Relaxed structures: amorphous SiO2/HfO2 with an oxide layer of 50% Al and 50% Th

Each slab has the added oxide between SiO2 below and HfO2 above. Learned potentials melted, quenched and relaxed it. DFT then relaxed only its middle, for up to 12 steps.

A slab (Al4Hf24O110Si24Th4), relaxed in r2SCAN:
166
Lattice="10.5 0 0 0 10.5 0 0 0 29" pbc="T T F"
O 4.413 2.258 5.204
O 3.94 5.146 5.254
O 2.058 3.404 5.393
O 4.41 7.723 5.508
O 5.436 10.142 5.595
O 2.868 0.084 5.665
Si 3.628 3.621 5.738
O 1.858 6.798 5.663
O 9.622 7.086 5.712
O 0.536 1.276 5.901
O 7.02 7.79 5.87
Si 4.308 0.776 5.952
Si 3.434 6.524 5.99
O 0.703 9.109 6.082
O 10.113 3.799 6.233
Si 5.616 8.594 6.159
Si 0.883 2.815 6.322
O 7.891 5.193 6.343
Si 0.564 7.515 6.34
Si 1.424 10.497 6.401
Si 8.194 6.815 6.463
Si 8.693 3.921 7.007
O 8.135 2.381 7.054
O 3.928 3.719 7.327
O 4.317 1.161 7.544
O 3.536 6.479 7.6
O 1.507 2.741 7.838
O 5.439 8.671 7.776
O 0.491 7.145 7.936
O 1.609 0.13 8.023
O 8.406 7.182 8.044
O 6.822 0.281 8.072
Si 7.302 1.797 8.338
Si 4.563 2.6 8.281
O 6.127 2.892 8.379
O 8.848 4.271 8.567
Si 1.221 1.483 8.825
Si 6.03 9.64 8.926
Si 9.74 7.282 8.982
O 10.154 1.488 9.175
Si 3.383 6.102 9.163
O 2.343 4.974 9.628
O 4.903 5.659 9.615
O 4.317 3.163 9.831
O 4.933 10.459 9.828
O 7.817 1.782 9.877
O 3.08 7.47 10.025
O 2.095 1.846 10.097
Si 8.655 4.652 10.104
O 9.48 6.057 10.147
O 10.11 8.383 10.08
O 6.863 8.8 10.058
Si 5.452 4.41 10.44
Si 9.315 1.948 10.475
O 7.067 4.599 10.468
Al 2.522 3.488 10.556
O 9.451 3.512 10.933
Si 4.595 0.055 11.416
Si 3.582 7.883 11.512
Si 6.458 8.524 11.626
O 9.693 1.054 11.71
O 5.162 7.534 11.689
O 3.384 9.501 11.704
O 4.358 1.538 11.928
O 4.924 4.179 11.945
Th 0.156 7.467 12.138
O 2.041 3.708 12.171
O 5.888 9.943 12.251
O 7.666 7.971 12.506
O 2.619 7.126 12.577
Si 4.965 2.787 12.839
O 0.075 9.443 12.902
O 9.2 6.047 12.971
Si 10.303 0.513 13.099
O 6.482 2.538 13.201
O 1.218 1.232 13.554
Al 2.176 2.779 13.582
Si 8.044 6.876 13.739
O 3.92 2.804 14.055
O 9.24 0.87 14.241
O 6.735 6.076 14.2
Al 2.759 7.02 14.4
O 1.066 7.338 14.691
O 4.235 7.942 14.738
O 8.7 7.737 14.923
Th 7.733 3.004 14.987
O 3.496 5.613 15.223
O 1.696 3.031 15.263
Th 5.12 10.016 15.386
O 3.109 0.238 15.525
O 7.131 0.689 15.551
O 9.342 4.343 15.561
Hf 5.401 6.355 15.68
Hf 1.308 1.043 15.81
Al 8.922 0.448 16.028
O 6.047 4.179 16.029
O 10.489 9.898 16.072
Hf 10.276 7.924 16.189
O 9.963 1.895 16.441
O 6.134 8.135 16.445
Th 3.169 3.872 16.759
Hf 9.881 3.793 17.371
O 7.933 2.698 17.472
O 1.942 1.754 17.573
O 4.95 5.681 17.61
O 0.878 7.267 17.624
O 5.296 10.361 17.633
O 8.401 0.045 17.714
O 1.3 4.618 17.767
O 8.299 5.058 17.917
O 8.687 7.869 17.856
O 4.648 2.754 18.065
Hf 6.451 3.94 18.15
Hf 6.998 9.117 18.057
Hf 4.999 1.114 19.22
Hf 8.392 1.411 19.217
O 10.12 2.583 19.167
Hf 1.534 6.263 19.176
O 3.082 7.658 19.173
Hf 8.301 6.467 19.271
Hf 1.193 1.235 19.381
Hf 4.692 6.661 19.386
O 6.501 7.72 19.358
O 6.64 2.449 19.566
O 6.743 10.438 19.75
O 10.191 0.051 19.756
O 3.126 0.457 19.756
O 3.224 5.155 19.752
O 6.572 5.233 19.775
O 10.137 5.679 19.782
O 4.9 1.248 21.417
O 8.401 1.248 21.417
O 1.399 1.25 21.419
O 1.399 6.501 21.426
O 4.899 6.499 21.421
O 8.404 6.498 21.424
O 1.401 3.975 21.619
O 4.9 3.974 21.617
O 8.403 3.973 21.617
O 1.402 9.223 21.616
O 4.902 9.222 21.614
O 8.405 9.221 21.616
Hf 3.151 5.089 21.909
Hf 6.652 5.087 21.908
Hf 10.152 5.089 21.91
Hf 3.152 10.338 21.902
Hf 6.654 10.336 21.901
Hf 10.153 10.338 21.903
Hf 1.401 2.501 23.005
Hf 4.901 2.499 23.003
Hf 8.402 2.499 23.003
Hf 1.402 7.754 23.009
Hf 4.902 7.752 23.005
Hf 8.404 7.751 23.007
O 3.154 1.207 23.372
O 6.652 1.207 23.37
O 10.149 1.206 23.375
O 3.15 3.647 23.432
O 6.652 3.647 23.43
O 10.152 3.646 23.433
O 3.157 6.458 23.381
O 6.649 6.459 23.376
O 10.15 6.456 23.385
O 3.151 8.9 23.429
O 6.653 8.899 23.428
O 10.154 8.898 23.432

A slab (Al4Hf24O110Si24Th4), relaxed in r2SCAN:
166
Lattice="10.5 0 0 0 10.5 0 0 0 29" pbc="T T F"
O 0.461 9.756 5.072
O 0.655 1.933 5.178
O 9.621 7.134 5.267
O 3.019 0.403 5.505
O 9.746 4.379 5.571
Si 1.363 0.512 5.681
Si 9.87 8.713 5.766
O 8.379 9.39 5.755
Si 10.28 2.947 6.162
Si 9.252 5.818 6.215
O 5.738 10.232 6.185
O 7.651 5.815 6.62
O 3.642 8.702 6.623
Si 4.124 10.233 6.562
O 8.962 2.128 6.7
O 4.944 6.432 6.699
Si 7.14 9.61 6.813
O 2.16 6.698 7.162
O 0.056 8.493 7.218
O 1.25 0.537 7.298
Si 3.674 7.267 7.334
Si 6.43 6.566 7.413
O 0.745 3.134 7.478
O 6.796 8.162 7.476
O 10.139 5.967 7.571
Si 0.728 7.141 7.814
O 7.773 0.113 7.926
O 4.055 0.388 8.056
Si 8.644 1.46 8.152
Si 0.999 1.764 8.334
O 6.143 5.999 8.935
O 3.961 7.389 8.929
O 10.051 1.356 8.979
O 7.662 2.174 9.238
O 2.25 1.927 9.274
O 1.104 7.452 9.323
Si 3.629 1.055 9.46
Si 5.204 7.002 9.898
O 4.676 2.168 9.954
O 8.882 4.079 10.332
O 5.926 8.345 10.549
O 3.248 0.028 10.689
Si 8.106 2.704 10.675
Si 0.67 7.31 10.84
O 9.751 6.489 10.855
O 2.943 4.258 11.235
O 4.743 6.209 11.232
Al 4.064 2.997 11.324
O 0.336 8.763 11.43
Si 9.488 5.037 11.462
O 6.779 3.128 11.579
O 1.103 1.194 11.72
O 9.008 1.807 11.692
O 1.769 6.536 11.706
O 8.214 8.941 11.689
O 0.343 4.386 12.015
Si 6.674 8.623 11.975
Si 2.624 0.651 12.098
Si 1.876 4.977 12.19
O 3.591 1.883 12.522
Si 9.625 8.867 12.498
Si 10.258 1.275 12.601
O 8.298 5.099 12.63
Si 5.16 6.299 12.796
O 6.562 7.189 12.81
Si 7.054 4.011 12.918
O 6.081 9.718 13.037
O 5.668 4.803 13.206
O 9.851 10.293 13.225
O 2.442 10.232 13.401
O 9.665 7.621 13.517
O 2.25 4.87 13.717
O 4.167 6.941 13.853
O 0.037 1.998 14.019
O 7.536 3.271 14.212
Si 6.397 9.713 14.664
Th 8.238 6.626 14.855
O 7.569 8.642 14.956
Th 1.508 0.216 15.337
Al 1.743 4.433 15.293
O 6.791 0.626 15.352
O 0.016 4.275 15.527
O 5.111 9.207 15.571
Th 9.04 2.692 15.712
O 2.091 8.453 15.671
Hf 4.067 7.525 15.764
O 2.719 3.115 15.868
O 5.836 6.374 16.029
O 2.305 5.928 16.261
O 9.882 6.905 16.313
O 9.905 0.66 16.415
Al 1.085 7.247 16.372
O 5.892 3.26 16.643
O 3.127 0.404 16.707
Al 4.128 3.243 16.797
O 8.256 4.722 16.93
Th 6.054 0.7 17.483
Hf 6.353 5.132 17.495
O 4.222 4.661 17.938
O 3.912 7.386 17.924
O 8.098 1.949 18.026
O 4.138 2.11 18.201
Hf 9.616 5.81 18.23
O 0.955 7.166 18.167
O 0.937 9.841 18.162
O 0.885 4.653 18.251
O 7.747 6.751 18.281
O 0.9 1.832 18.358
O 7.673 9.806 18.377
Hf 9.668 0.469 18.455
Hf 2.579 5.771 18.5
Hf 2.639 0.536 18.651
O 4.675 10.039 18.809
O 6.299 4.328 19.448
O 9.373 4.276 19.598
Hf 7.914 8.226 19.646
Hf 0.846 3.235 19.729
Hf 4.242 8.342 19.71
Hf 0.855 8.482 19.741
Hf 7.841 2.974 19.781
Hf 4.444 3.289 19.803
O 9.624 9.505 19.917
O 2.682 4.34 19.977
O 9.645 6.992 20.064
O 2.56 9.544 20.07
O 9.585 1.766 20.209
O 6.082 1.864 20.183
O 2.607 7.005 20.189
O 6.057 7.536 20.195
O 2.662 1.86 20.262
O 0.852 2.988 21.865
O 4.349 2.989 21.862
O 7.851 2.99 21.863
O 0.855 8.241 21.859
O 4.353 8.239 21.86
O 7.855 8.241 21.859
O 0.852 0.461 22.059
O 4.352 0.462 22.055
O 7.854 0.464 22.057
O 0.849 5.712 22.059
O 4.353 5.713 22.058
O 7.85 5.712 22.057
Hf 2.601 1.576 22.347
Hf 6.103 1.577 22.344
Hf 9.603 1.578 22.348
Hf 2.601 6.826 22.343
Hf 6.102 6.828 22.344
Hf 9.6 6.826 22.345
Hf 0.851 4.24 23.449
Hf 4.351 4.24 23.447
Hf 7.849 4.24 23.447
Hf 0.852 9.488 23.446
Hf 4.352 9.49 23.445
Hf 7.853 9.491 23.445
O 2.602 2.944 23.82
O 6.101 2.944 23.817
O 9.603 2.946 23.82
O 2.601 8.195 23.814
O 6.104 8.196 23.815
O 9.602 8.195 23.816
O 2.602 0.136 23.872
O 6.101 0.136 23.869
O 9.601 0.137 23.874
O 2.601 5.386 23.87
O 6.101 5.386 23.872
O 9.598 5.386 23.873

A slab (Al4Hf24O110Si24Th4), relaxed in r2SCAN:
166
Lattice="10.5 0 0 0 10.5 0 0 0 29" pbc="T T F"
O 3.448 8.718 5.05
O 0.634 7.739 5.205
O 6.03 9.548 5.18
O 8.596 8.468 5.538
O 4.009 0.845 5.646
O 7.993 0.663 5.811
Si 2.166 7.961 5.776
Si 4.506 9.771 5.761
O 9.42 3.087 5.93
O 9.349 5.873 6.021
O 2.666 6.396 6.002
Si 7.485 9.611 5.953
O 3.148 3.468 6.114
Si 9.773 7.464 6.094
O 10.472 0.589 6.196
Si 9.185 1.55 6.489
Si 3.411 1.947 6.709
Si 9.834 4.478 6.735
Si 2.521 4.906 6.71
O 0.948 4.583 6.884
O 1.863 9.152 6.89
Si 1.078 0.036 7.252
O 2.069 1.305 7.367
O 4.611 9.432 7.359
O 7.209 9.273 7.516
O 10.144 7.732 7.671
O 4.399 2.02 8.006
O 8.902 1.745 8.09
O 3.348 5.159 8.067
O 9.188 4.302 8.224
Si 5.838 8.989 8.313
O 0.243 10.16 8.591
O 5.655 7.423 8.702
Si 9.116 2.95 9.136
Si 10.41 8.613 9.071
Si 4.107 2.239 9.534
Si 3.029 5.087 9.677
O 5.944 9.712 9.742
O 6.713 5.36 9.761
O 0.003 2.972 9.997
Si 5.655 6.531 10.033
O 9.104 8.488 10.012
O 7.829 3.062 10.105
O 3.501 3.547 10.089
O 1.49 5.166 10.139
O 1.174 8.276 10.085
O 4.122 6.041 10.36
O 4.373 1.094 10.505
Si 7.7 4.552 10.803
O 9.264 5.113 10.784
Si 0.219 4.364 10.879
O 6.111 7.499 11.259
Si 6.176 9.142 11.264
O 2.311 10.377 11.376
Si 1.412 8.996 11.581
Si 8.969 8.73 11.658
O 7.612 9.674 11.755
Si 3.786 0.32 11.861
O 4.806 9.559 12.042
O 10.398 9.459 12.072
O 6.977 4.623 12.195
O 0.588 4.095 12.401
O 8.727 7.457 12.557
O 2.175 8.18 12.712
O 3.975 1.249 13.098
O 9.44 2.426 13.576
O 6.799 1.854 13.675
Si 10.252 3.835 13.823
Th 7.306 6.171 13.819
O 9.194 4.988 14.136
O 6.193 8.327 14.084
Al 5.164 1.754 14.298
Si 8.24 1.705 14.396
O 4.758 5.954 14.355
Th 3.901 8.021 14.37
O 8.739 0.158 14.702
O 0.886 3.635 14.944
O 4.109 2.978 15.033
O 2.782 10.104 15.267
Al 4.616 4.599 15.453
Th 0.581 9.747 15.451
O 5.514 0.6 15.615
O 2.088 7.551 15.734
O 6.37 4.465 15.817
O 7.91 7.17 15.786
O 8.078 2.355 15.899
Th 7.154 9.332 15.88
Hf 2.18 2.97 16.298
O 3.098 4.841 16.404
O 0.695 1.249 16.467
O 4.897 8.597 16.464
Si 7.396 3.559 16.738
Hf 3.998 0.097 16.785
O 9.759 8.904 16.844
Al 2.424 6.38 16.981
O 8.596 4.625 17.146
Al 8.046 6.296 17.238
O 3.31 1.796 17.429
O 6.677 3.062 18.074
O 6.78 9.479 18.133
O 1.287 3.253 18.205
O 1.21 6.177 18.244
O 3.649 6.795 18.152
O 6.654 6.643 18.27
O 1.351 9.915 18.392
Hf 0.165 1.298 18.498
O 9.262 6.643 18.48
O 4.169 9.906 18.622
Hf 5.082 8.091 18.657
Hf 10.253 4.679 18.835
Hf 10.23 8.508 18.89
O 9.317 2.72 18.978
O 9.295 10.421 19.058
Hf 7.451 3.165 19.932
Hf 7.52 9.944 19.95
Hf 2.607 2.948 20.037
O 3.535 4.674 19.998
Hf 2.535 6.384 19.959
Hf 2.68 10.001 20.029
Hf 7.667 6.495 20.073
O 8.809 4.816 20.193
O 1.055 1.331 20.311
O 3.597 1.3 20.303
O 3.64 8.132 20.253
O 8.778 8.29 20.269
O 6.764 1.272 20.39
O 0.985 4.756 20.438
O 1.062 8.185 20.379
O 6.265 8.238 20.413
O 6.366 4.808 20.475
O 2.211 3.015 22.097
O 7.461 3.005 22.098
O 2.214 6.504 22.092
O 7.463 6.508 22.095
O 2.213 10.007 22.096
O 7.464 10.001 22.098
O 4.936 3.005 22.291
O 10.184 3.01 22.288
O 4.938 6.505 22.288
O 10.187 6.507 22.285
O 4.938 10.004 22.288
O 10.189 10.01 22.291
Hf 0.802 1.261 22.581
Hf 6.052 1.254 22.582
Hf 0.804 4.759 22.578
Hf 6.053 4.756 22.581
Hf 0.805 8.256 22.576
Hf 6.056 8.254 22.581
Hf 3.468 3.006 23.68
Hf 8.718 3.007 23.681
Hf 3.469 6.504 23.677
Hf 8.721 6.505 23.678
Hf 3.469 10.004 23.679
Hf 8.719 10.005 23.68
O 2.177 8.256 24.048
O 2.175 1.262 24.05
O 4.615 1.253 24.104
O 7.425 1.256 24.051
O 9.866 1.258 24.106
O 2.176 4.762 24.054
O 4.618 4.755 24.105
O 7.427 4.759 24.051
O 9.868 4.757 24.104
O 4.618 8.254 24.105
O 7.428 8.257 24.055
O 9.869 8.255 24.101

A slab (Al4Hf24O110Si24Th4), relaxed in r2SCAN:
166
Lattice="10.5 0 0 0 10.5 0 0 0 29" pbc="T T F"
O 6.463 9.793 5.147
O 0.962 0.732 5.2
O 8.982 10.395 5.208
O 3.79 0.089 5.428
O 9.45 2.54 5.448
O 8.366 7.775 5.385
O 7.145 3.904 5.528
Si 7.912 9.303 5.726
Si 9.97 1.032 5.808
O 9.337 5.275 5.758
O 4.889 5.607 5.831
O 4.597 8.189 5.875
Si 5.062 9.721 5.985
Si 2.286 0.317 6.064
O 4.737 3.018 6.071
Si 8.681 3.822 6.096
Si 5.747 4.28 6.262
Si 9.066 6.73 6.439
Si 4.341 6.861 6.736
O 0.046 7.358 6.77
O 1.889 9.407 6.776
O 2.49 1.681 6.938
O 2.732 6.909 7.081
Si 3.699 2.698 7.26
Si 1.471 7.931 7.333
O 9.979 0.842 7.424
O 7.829 9.237 7.359
O 5.452 10.163 7.524
O 8.748 3.639 7.715
O 8.011 6.479 7.699
O 3.157 4.156 7.801
O 6.177 4.528 7.813
O 5.326 6.929 8.045
O 0.675 4.201 8.44
Si 6.609 5.971 8.42
Si 6.807 9.943 8.414
O 4.516 2.015 8.479
O 7.67 0.733 8.905
Si 9.31 0.86 8.908
O 1.207 8.126 8.906
Si 9.724 3.757 9.002
Si 2.152 4.178 9.127
O 9.693 2.261 9.643
O 6.488 8.95 9.634
O 9.932 10.079 9.677
O 2.454 2.766 9.859
O 6.834 5.671 9.941
Si 3.861 1.972 9.986
O 9.388 4.911 10.094
Si 0.279 8.762 10.057
O 3.381 0.483 10.394
O 2.286 5.26 10.365
O 9.704 7.629 10.53
O 3.991 8.505 10.64
Si 5.599 8.686 10.947
O 4.876 2.62 11.064
O 1.406 9.241 11.145
Si 9.577 6.122 11.159
Si 2.973 9.648 11.176
Si 6.714 5.904 11.495
O 6.066 7.341 11.71
Si 1.819 5.211 11.978
O 5.783 9.838 12.02
O 0.378 5.979 12.061
O 8.228 6.042 12.119
O 5.826 4.835 12.27
Si 5.333 3.259 12.501
O 1.568 3.726 12.518
O 3.229 9.852 12.812
O 6.635 2.514 13.078
O 2.735 5.973 13.113
O 4.131 3.283 13.54
Al 4.953 9.518 13.5
O 9.119 2.587 13.886
O 1.153 1.081 14.106
O 0.976 8.572 14.127
Al 1.941 10.05 14.076
O 4.92 7.874 14.152
Si 7.595 2.833 14.379
O 5.655 0.085 14.641
Th 2.189 3.331 14.6
Al 10.055 1.473 14.799
O 7.312 4.386 14.835
Th 6.878 6.518 14.903
Th 3.007 7.112 15.026
O 7.644 8.653 15.106
Hf 9.81 8.486 15.244
O 9.239 10.474 15.258
O 3.139 9.716 15.357
Al 7.296 10.466 15.535
O 7.315 1.774 15.582
O 9.21 6.572 15.593
O 1.668 5.476 15.892
O 3.421 2.18 15.963
O 4.963 5.99 16.055
Hf 4.388 0.569 16.16
O 0.177 2.453 16.154
O 0.492 8.517 16.811
O 6.222 10.241 17.077
Th 10.407 5.597 17.426
O 3.828 0.02 18.031
Hf 10.186 2.174 18.046
O 8.914 3.857 17.964
O 3.885 4.173 18.04
O 6.448 7.431 17.994
O 3.805 7.523 18.03
O 8.978 0.381 18.091
Hf 4.979 5.792 18.08
O 9.257 7.498 18.28
Hf 5.301 9.052 18.423
Hf 10.331 9.357 18.532
O 1.006 0.689 18.596
O 1.018 3.528 18.62
O 1.457 6.014 19.048
O 6.574 5.351 19.278
O 6.686 2.172 19.482
Hf 2.695 4.006 19.538
Hf 2.672 0.318 19.628
Hf 7.835 7.296 19.603
Hf 7.743 0.55 19.7
Hf 7.822 3.839 19.664
Hf 2.636 7.413 19.716
O 1.423 9.002 19.698
O 6.662 9.294 19.805
O 9.213 2.143 20.108
O 3.395 2.157 20.081
O 3.889 5.745 20.121
O 8.994 5.64 20.155
O 3.957 9.148 20.151
O 9.135 9.18 20.175
O 2.684 0.416 21.789
O 7.937 0.422 21.774
O 2.685 3.906 21.795
O 7.937 3.918 21.775
O 2.687 7.404 21.788
O 7.939 7.416 21.772
O 5.207 0.418 21.972
O 10.462 0.418 21.984
O 5.21 3.916 21.978
O 10.463 3.916 21.987
O 5.211 7.414 21.968
O 10.465 7.418 21.979
Hf 4.09 2.166 22.274
Hf 9.346 2.168 22.266
Hf 4.092 5.664 22.273
Hf 9.348 5.668 22.262
Hf 4.094 9.164 22.265
Hf 9.349 9.168 22.263
Hf 1.43 0.414 23.375
Hf 6.678 0.418 23.357
Hf 1.428 3.913 23.379
Hf 6.681 3.918 23.36
Hf 1.429 7.413 23.373
Hf 6.681 7.417 23.354
O 7.968 2.172 23.732
O 2.72 5.662 23.747
O 7.969 5.672 23.726
O 2.721 9.159 23.736
O 7.968 9.168 23.724
O 0.277 2.165 23.803
O 2.721 2.158 23.753
O 5.529 2.168 23.794
O 0.277 5.668 23.799
O 5.53 5.671 23.794
O 0.278 9.166 23.801
O 5.529 9.168 23.787

A slab (Al4Hf24O110Si24Th4), relaxed in r2SCAN:
166
Lattice="10.5 0 0 0 10.5 0 0 0 29" pbc="T T F"
O 3.967 4.629 5.156
O 3.258 1.998 5.391
O 1.226 3.705 5.447
O 4.621 7.228 5.489
Si 2.859 3.557 5.751
O 6.643 5.344 5.819
Si 5.016 5.669 5.903
O 9.648 1.973 6.22
O 9.304 4.615 6.199
O 6.356 9.007 6.154
O 3.869 9.921 6.208
O 8.404 7.239 6.257
Si 10.417 3.417 6.43
Si 4.815 8.59 6.423
O 8.76 9.915 6.381
Si 3.644 0.997 6.638
Si 8.084 5.656 6.584
Si 7.81 8.662 6.786
Si 8.967 0.831 7.168
O 5.014 1.647 7.227
O 2.965 3.715 7.363
O 4.716 5.544 7.481
O 7.546 1.38 7.727
O 2.458 1.23 7.78
O 0.539 3.223 7.949
O 4.599 8.04 7.952
O 2.336 6.853 8.136
O 8.011 5.58 8.213
Si 2.073 2.758 8.315
Si 6.07 1.26 8.374
Si 3.93 6.607 8.379
O 7.625 8.585 8.419
O 9.85 0.458 8.463
O 5.637 10.237 8.742
O 10.43 6.488 8.936
O 0.984 8.976 9.028
Si 1.212 7.411 9.134
Si 9.093 5.747 9.4
Si 6.683 9.299 9.575
Si 0.211 10.241 9.656
O 6.233 2.058 9.785
O 2.414 3.049 9.848
O 9.603 4.279 9.834
O 4.121 6.17 9.946
O 1.255 0.835 10.226
O 7.635 10.372 10.32
O 1.651 7.253 10.637
Si 7.3 1.361 10.825
O 8.762 2.04 10.831
O 8.515 6.447 10.781
O 5.977 8.501 10.783
Si 1.828 2.096 11.026
O 10.08 9.618 11.034
Si 9.585 3.353 11.125
Si 4.169 5.691 11.523
O 0.557 2.952 11.694
O 4.512 4.152 11.739
O 2.865 1.83 12.191
Si 9.001 5.96 12.249
Si 1.511 7.029 12.189
O 6.715 1.348 12.284
O 8.86 4.288 12.25
O 5.305 6.564 12.3
Si 5.46 8.195 12.328
O 2.814 6.115 12.412
O 0.067 6.316 12.519
Si 10.459 9.589 12.625
O 4.133 8.936 12.834
Al 4.028 2.978 12.938
O 1.282 8.519 12.882
O 0.383 0.493 13.227
O 6.558 8.327 13.528
O 9.266 8.902 13.451
O 8.202 6.122 13.642
O 2.779 3.819 13.837
Si 6.658 1.688 13.888
O 5.149 2.222 14.037
Th 1.047 2.451 14.329
O 7.723 2.83 14.28
Al 8.46 4.36 14.285
Al 7.793 9.289 14.302
O 7.138 0.344 14.641
O 10.164 4.411 14.568
Th 2.865 9.427 14.757
O 2.466 0.998 15.024
O 1.865 6.497 14.955
Al 2.795 5.007 15.144
O 4.489 5.327 15.457
Th 6.092 6.71 15.532
Th 10.303 6.664 15.484
O 8.079 8.335 15.808
O 7.966 5.06 15.889
O 4.692 8.6 15.945
O 1.668 3.923 16.036
O 0.983 8.853 15.965
O 10.124 5.228 17.488
Hf 8.148 4.031 17.619
O 6.213 5.194 17.633
O 2.951 10.259 17.559
O 9.886 2.712 17.704
O 6.356 7.686 17.708
O 9.971 7.705 17.692
O 3.026 2.596 17.84
O 6.466 2.712 17.751
O 3.007 5.123 17.798
Hf 8.164 8.879 17.792
O 2.893 7.837 17.915
Hf 1.26 3.892 17.976
Hf 1.195 9.085 17.981
Hf 4.633 9.06 17.997
Hf 4.648 3.917 18.121
O 6.714 10.233 18.078
O 9.574 10.269 18.104
Hf 2.94 1.15 19.188
Hf 6.349 1.335 19.235
Hf 10.023 1.368 19.232
O 8.198 5.213 19.258
Hf 2.921 6.433 19.321
Hf 6.395 6.402 19.297
Hf 9.978 6.399 19.257
O 1.204 0.099 19.372
O 4.652 0.082 19.412
O 1.171 5.282 19.527
O 8.165 7.816 19.643
O 8.182 2.189 19.731
O 1.18 2.58 19.687
O 4.729 2.59 19.73
O 4.696 5.254 19.656
O 1.101 7.815 19.721
O 4.733 7.806 19.708
O 2.935 1.375 21.394
O 6.432 1.377 21.392
O 9.93 1.375 21.389
O 2.934 6.625 21.392
O 6.428 6.625 21.394
O 9.933 6.624 21.39
O 2.936 3.902 21.585
O 6.429 3.903 21.586
O 9.934 3.9 21.585
O 2.935 9.152 21.585
O 6.431 9.153 21.584
O 9.933 9.152 21.584
Hf 1.185 2.786 21.872
Hf 4.682 2.785 21.877
Hf 8.182 2.786 21.874
Hf 1.183 8.037 21.871
Hf 4.683 8.035 21.875
Hf 8.182 8.037 21.874
Hf 2.935 0.121 22.977
Hf 6.434 0.122 22.976
Hf 9.934 0.124 22.974
Hf 2.935 5.372 22.976
Hf 6.432 5.371 22.978
Hf 9.934 5.372 22.973
O 1.179 1.417 23.346
O 8.185 1.416 23.349
O 1.18 6.666 23.343
O 8.185 6.663 23.344
O 4.687 1.416 23.352
O 1.186 4.224 23.4
O 4.681 4.221 23.407
O 8.182 4.222 23.4
O 4.683 6.664 23.35
O 1.185 9.476 23.398
O 4.684 9.473 23.403
O 8.182 9.474 23.4
